Relaxed crystal structures

Bi2MnSnS6 (P42/nnm), relaxed in r2SCAN+rVV10:
{"group": "P4_2/nnm", "origin": 2, "cell": {"a": 5.577, "c": 16.555}, "sites": [["Bi", "4e", 0, 0, 0.5], ["Mn", "2a", 0.25, 0.75, 0.25], ["Sn", "2b", 0.75, 0.25, 0.25], ["S", "4f", 0, 0, 0], ["S", "8m", 0.0017, 0.9983, 0.3323]]}

Bi2MnSnS6 (P21/c), relaxed in r2SCAN+rVV10:
{"group": "P2_1/c", "cell": {"a": 7.701, "b": 13.141, "c": 9.063, "beta": 90.03}, "sites": [["Mn", "4e", 0.1215, 0.0452, 0.1589], ["Sn", "4e", 0.6294, 0.045, 0.1557], ["Bi", "4e", 0.3669, 0.1456, 0.4934], ["Bi", "4e", 0.8725, 0.1732, 0.4845], ["S", "4e", 0.3757, 0.1132, 0.002], ["S", "4e", 0.8754, 0.1111, -0.0019], ["S", "4e", 0.3791, 0.9792, 0.3325], ["S", "4e", 0.8678, 0.9818, 0.3397], ["S", "4e", 0.1245, 0.2081, 0.3025], ["S", "4e", 0.6206, 0.2123, 0.2966]]}

Bi2MnSnS6 (C2/m), relaxed in r2SCAN+rVV10:
{"group": "C2/m", "cell": {"a": 12.301, "b": 3.793, "c": 9.412, "beta": 89.88}, "sites": [["Mn", "2a", 0, 0, 0], ["Sn", "2c", 0, 0, 0.5], ["Bi", "4i", 0.2692, 0, 0.2128], ["S", "4i", 0.6383, 0, 0.0491], ["S", "4i", 0.9252, 0, 0.2428], ["S", "4i", 0.3647, 0, 0.5563]]}

Bi2MnSnS6 (P21/c), relaxed in r2SCAN+rVV10:
{"group": "P2_1/c", "cell": {"a": 6.447, "b": 9.428, "c": 7.639, "beta": 107.62}, "sites": [["Mn", "2a", 0, 0, 0], ["Sn", "2c", 0, 0, 0.5], ["Bi", "4e", 0.5407, 0.2911, 0.1491], ["S", "4e", 0.8519, 0.244, 0.9697], ["S", "4e", 0.2741, 0.0502, 0.3172], ["S", "4e", 0.271, 0.0545, 0.8094]]}

Bi2MnSnS6 (Pc), relaxed in r2SCAN+rVV10:
{"group": "Pn", "cell": {"a": 6.565, "b": 7.155, "c": 9.497, "beta": 90.63}, "sites": [["Mn", "2a", 0.5, 0.7493, 0], ["Sn", "2a", -0.0109, 0.2541, -0.0034], ["Bi", "2a", 0.9845, 0.824, 0.2778], ["Bi", "2a", 0.0003, 0.6789, 0.7798], ["S", "2a", 0.1096, 0.2107, 0.2484], ["S", "2a", 0.87, 0.2974, 0.7406], ["S", "2a", 0.6538, 0.0836, 0.0392], ["S", "2a", 0.3082, 0.4518, 0.929], ["S", "2a", 0.6844, 0.0465, 0.4325], ["S", "2a", 0.3384, 0.4127, 0.5384]]}

Bi2MnSnS6 (Pmn21), relaxed in r2SCAN+rVV10:
{"group": "Pmn2_1", "cell": {"a": 3.862, "b": 9.106, "c": 13.056}, "sites": [["Mn", "2a", 0, 0.9125, 0.045], ["Sn", "2a", 0, 0.3916, 0.4529], ["Bi", "2a", 0, 0.7614, 0.6545], ["Bi", "2a", 0, 0.2636, 0.8473], ["S", "2a", 0, 0.2398, 0.6102], ["S", "2a", 0, 0.7649, 0.8843], ["S", "2a", 0, 0.8991, 0.473], ["S", "2a", 0, 0.4266, 0.018], ["S", "2a", 0, 0.0564, 0.2045], ["S", "2a", 0, 0.5397, 0.2893]]}

Bi2MnSnS6 (R3), relaxed in r2SCAN+rVV10:
{"group": "R3", "cell": {"a": 6.686, "c": 18.446}, "sites": [["Mn", "3a", 0, 0, 0.159], ["Sn", "3a", 0, 0, 0.8474], ["Bi", "3a", 0, 0, 0.3628], ["Bi", "3a", 0, 0, 0.6462], ["S", "9b", 0.3141, 0.0238, 0.2458], ["S", "9b", 0.6832, 0.9743, 0.758]]}

Bi2MnSnS6 (C2/m), relaxed in r2SCAN+rVV10:
{"group": "C2/m", "cell": {"a": 21.14, "b": 3.819, "c": 6.37, "beta": 112.01}, "sites": [["Mn", "2a", 0, 0, 0], ["Sn", "2d", 0, 0.5, 0.5], ["Bi", "4i", 0.1773, 0, 0.5456], ["S", "4i", 0.5729, 0, 0.2578], ["S", "4i", 0.0712, 0, 0.7595], ["S", "4i", 0.7675, 0, 0.7734]]}

Bi2MnSnS6 (P-1), relaxed in r2SCAN+rVV10:
{"group": "P-1", "cell": {"a": 3.837, "b": 10.907, "c": 11.223, "alpha": 107.72, "beta": 90.58, "gamma": 90.99}, "sites": [["Bi", "2i", 0.2396, 0.1676, 0.4771], ["Bi", "2i", 0.2517, 0.5704, 0.6796], ["Mn", "2i", 0.217, 0.9678, 0.8586], ["Sn", "2i", 0.2594, 0.6628, 0.0795], ["S", "2i", 0.2275, 0.2291, 0.264], ["S", "2i", 0.2344, 0.3072, 0.7687], ["S", "2i", 0.2481, 0.422, 0.0868], ["S", "2i", 0.2532, 0.6107, 0.4551], ["S", "2i", 0.2688, 0.8885, 0.0498], ["S", "2i", 0.2704, 0.9919, 0.6414]]}

Bi2MnSnS6 (P21/c), relaxed in r2SCAN+rVV10:
{"group": "P2_1/c", "cell": {"a": 7.704, "b": 9.1, "c": 13.635, "beta": 73.94}, "sites": [["Mn", "4e", 0.0964, 0.1511, 0.5434], ["Sn", "4e", 0.6026, 0.1566, 0.5459], ["Bi", "4e", 0.2969, 0.4913, 0.6549], ["Bi", "4e", 0.8004, 0.4817, 0.658], ["S", "4e", 0.3176, 0.0008, 0.6137], ["S", "4e", 0.8134, 0.0015, 0.6129], ["S", "4e", 0.389, 0.3329, 0.4812], ["S", "4e", 0.882, 0.3379, 0.4786], ["S", "4e", 0.0239, 0.3012, 0.7067], ["S", "4e", 0.5203, 0.2993, 0.7121]]}

Bi2MnSnS6 (C2/m), relaxed in r2SCAN+rVV10:
{"group": "C2/m", "cell": {"a": 12.614, "b": 3.809, "c": 67.781, "beta": 88.57}, "sites": [["Mn", "2a", 0, 0, 0], ["Mn", "4i", 0.7385, 0, 0.099], ["Mn", "4i", 0.477, 0, 0.1979], ["Mn", "4i", 0.2135, 0, 0.2968], ["Sn", "4i", 0.2245, 0, 0.3663], ["Sn", "4i", 0.6461, 0, 0.4111], ["Sn", "4i", 0.0723, 0, 0.4555], ["Sn", "2d", 0, 0.5, 0.5], ["Bi", "4i", 0.7146, 0, 0.0263], ["Bi", "4i", 0.4629, 0, 0.071], ["Bi", "4i", 0.0142, 0, 0.1269], ["Bi", "4i", 0.7625, 0, 0.1716], ["Bi", "4i", 0.1914, 0, 0.2242], ["Bi", "4i", -0.0604, 0, 0.2691], ["Bi", "4i", 0.4842, 0, 0.3258], ["S", "4i", 0.3706, 0, 0.0099], ["S", "4i", 0.0712, 0, 0.0356], ["S", "4i", 0.8155, 0, 0.0648], ["S", "4i", 0.1031, 0, 0.0912], ["S", "4i", 0.3739, 0, 0.1068], ["S", "4i", 0.6616, 0, 0.1331], ["S", "4i", 0.4059, 0, 0.1624], ["S", "4i", 0.1064, 0, 0.188], ["S", "4i", 0.8477, 0, 0.2079], ["S", "4i", 0.5482, 0, 0.2335], ["S", "4i", 0.2921, 0, 0.2629], ["S", "4i", 0.5778, 0, 0.2899], ["S", "4i", 0.8503, 0, 0.3046], ["S", "4i", 0.1356, 0, 0.331], ["S", "4i", 0.8501, 0, 0.357], ["S", "4i", 0.5878, 0, 0.3751], ["S", "4i", 0.2793, 0, 0.4021], ["S", "4i", 0.0116, 0, 0.4199], ["S", "4i", 0.7063, 0, 0.4465], ["S", "4i", 0.4384, 0, 0.4645], ["S", "4i", 0.1338, 0, 0.4909]]}

Bi2MnSnS6 (Pnnm), relaxed in r2SCAN+rVV10:
{"group": "Pnnm", "cell": {"a": 12.304, "b": 9.478, "c": 3.809}, "sites": [["Mn", "2a", 0, 0, 0], ["Sn", "2c", 0, 0.5, 0], ["Bi", "4g", 0.2776, 0.2849, 0], ["S", "4g", 0.637, 0.458, 0], ["S", "4g", 0.9312, 0.2455, 0], ["S", "4g", 0.6381, 0.0509, 0]]}

Bi2MnSnS6 (C2/m), relaxed in r2SCAN:
{"group": "C2/m", "cell": {"a": 12.737, "b": 3.823, "c": 68.876, "beta": 87.78}, "sites": [["Mn", "2a", 0, 0, 0], ["Mn", "4i", 0.7321, 0, 0.099], ["Mn", "4i", 0.4639, 0, 0.198], ["Mn", "4i", 0.1934, 0, 0.2971], ["Sn", "4i", 0.2026, 0, 0.3662], ["Sn", "4i", 0.63, 0, 0.4109], ["Sn", "4i", 0.0639, 0, 0.4554], ["Sn", "2d", 0, 0.5, 0.5], ["Bi", "4i", 0.7105, 0, 0.0261], ["Bi", "4i", 0.4551, 0, 0.0717], ["Bi", "4i", 0.009, 0, 0.1263], ["Bi", "4i", 0.7537, 0, 0.172], ["Bi", "4i", 0.1742, 0, 0.2241], ["Bi", "4i", 0.9184, 0, 0.2699], ["Bi", "4i", 0.4652, 0, 0.3253], ["S", "4i", 0.3688, 0, 0.0093], ["S", "4i", 0.0686, 0, 0.035], ["S", "4i", 0.8116, 0, 0.0652], ["S", "4i", 0.0976, 0, 0.0913], ["S", "4i", 0.3666, 0, 0.1067], ["S", "4i", 0.6525, 0, 0.1328], ["S", "4i", 0.3955, 0, 0.163], ["S", "4i", 0.0953, 0, 0.1888], ["S", "4i", 0.8329, 0, 0.2073], ["S", "4i", 0.5326, 0, 0.233], ["S", "4i", 0.2749, 0, 0.2635], ["S", "4i", 0.5596, 0, 0.2902], ["S", "4i", 0.8301, 0, 0.3047], ["S", "4i", 0.113, 0, 0.3311], ["S", "4i", 0.8248, 0, 0.3561], ["S", "4i", 0.5682, 0, 0.3757], ["S", "4i", 0.2605, 0, 0.4011], ["S", "4i", -0.0015, 0, 0.4208], ["S", "4i", 0.6947, 0, 0.4454], ["S", "4i", 0.4331, 0, 0.4656], ["S", "4i", 0.1305, 0, 0.4898]]}

Bi2MnSnS6 (P21), relaxed in r2SCAN+rVV10:
{"group": "P2_1", "cell": {"a": 15.918, "b": 3.865, "c": 16.102, "beta": 109.78}, "sites": [["Bi", "2a", 0.0695, 0, 0.4213], ["Bi", "2a", 0.0937, 0.3905, 0.9401], ["Bi", "2a", 0.1977, 0.9005, 0.169], ["Bi", "2a", 0.4267, 0.897, 0.5822], ["Mn", "2a", 0.1437, 0.9533, 0.6932], ["Mn", "2a", 0.3094, 0.4097, 0.373], ["Sn", "2a", 0.345, 0.4225, 0.8098], ["Sn", "2a", 0.4342, 0.4175, 0.1055], ["S", "2a", 0.0022, 0.5085, 0.3011], ["S", "2a", 0.0598, 0.3948, 0.0933], ["S", "2a", 0.0977, 0.5401, 0.5746], ["S", "2a", 0.1833, 0.4008, 0.7997], ["S", "2a", 0.2063, 0.9572, 0.3411], ["S", "2a", 0.215, 0.8922, 0.002], ["S", "2a", 0.292, 0.9286, 0.6945], ["S", "2a", 0.3061, 0.385, 0.5181], ["S", "2a", 0.3234, 0.3985, 0.2304], ["S", "2a", 0.4061, 0.9179, 0.9234], ["S", "2a", 0.4263, 0.8388, 0.419], ["S", "2a", 0.4911, 0.4187, 0.7798]]}
